Monoclinic Cs4Li3AgTi2Te8 from first principles

Cs4Li3AgTi2Te8 was built from Cs2Li2TiTe4 (C222; itself a constructed crystal) by replacing 25% of the Li by Ag in an ordered pattern.

The geometry is from PBEsol (ABINIT, 16 Ha cutoff) under symmetry constraints. Single-point runs followed with the hybrid HSE06 (VASP). Values from the machine-learned potential PET-MAD-S 1.6 follow a separate relaxation.

Computing times, on virtual CPUs of a shared Intel Xeon server
Method | k-points | One run
PBEsol (ABINIT) | 3×3×3 | 9 min on 8 CPUs
r2SCAN (VASP) | 3×3×3 | not given
HSE06 (VASP) | 2×2×2 | not given
PET-MAD-S 1.6 | n/a | under 1 s on 1 CPU
One run is the wall time to compute the 18-atom cell from scratch, at fixed geometry with those k-points, plus any analysis of its bands, orbitals and charges, which differs between methods.

Spin-orbit coupling is left out of the properties listed below, though the crystal holds Te.

Monoclinic, C2 (No. 5), with a = 13.024 Å, b = 13.212 Å, c = 8.044 Å, β = 113.9°
Ag 2a (0, 0.0002, 0)
Li 2a (0, 0.4995, 0), 4c (0.2499, 3/4, 0.001)
Ti 4c (0.2558, 0.5000, 0.000)
Te 4c (0.1845, 0.1183, 0.206), 4c (0.1867, 0.6129, 0.201), 4c (0.0869, 0.3868, 0.799), 4c (0.4190, 0.3821, 0.207)
Cs 4c (0.2517, 0.3708, 0.503), 2b (0, 0.6278, 1/2), 2b (0, 0.1307, 1/2)

Band gap (eV): PBEsol gives 1.23, HSE06 gives 1.97
Formation energy (eV/atom): PBEsol gives −0.915, PET-MAD-S 1.6 gives −1.144
Volume per atom (Å³): PBEsol gives 35.16, PET-MAD-S 1.6 gives 36.51
Bulk modulus (GPa): PET-MAD-S 1.6 gives 15
Harmonic-mean electron mass (m_e): PBEsol gives 1.877
Harmonic-mean hole mass (m_e): PBEsol gives 0.72

In PBEsol the gap is indirect; the valence edge is mainly Te p; the conduction edge is mainly Ti d.

At 0 K, PET-MAD-S 1.6 finds no imaginary vibration in a supercell of 36 atoms.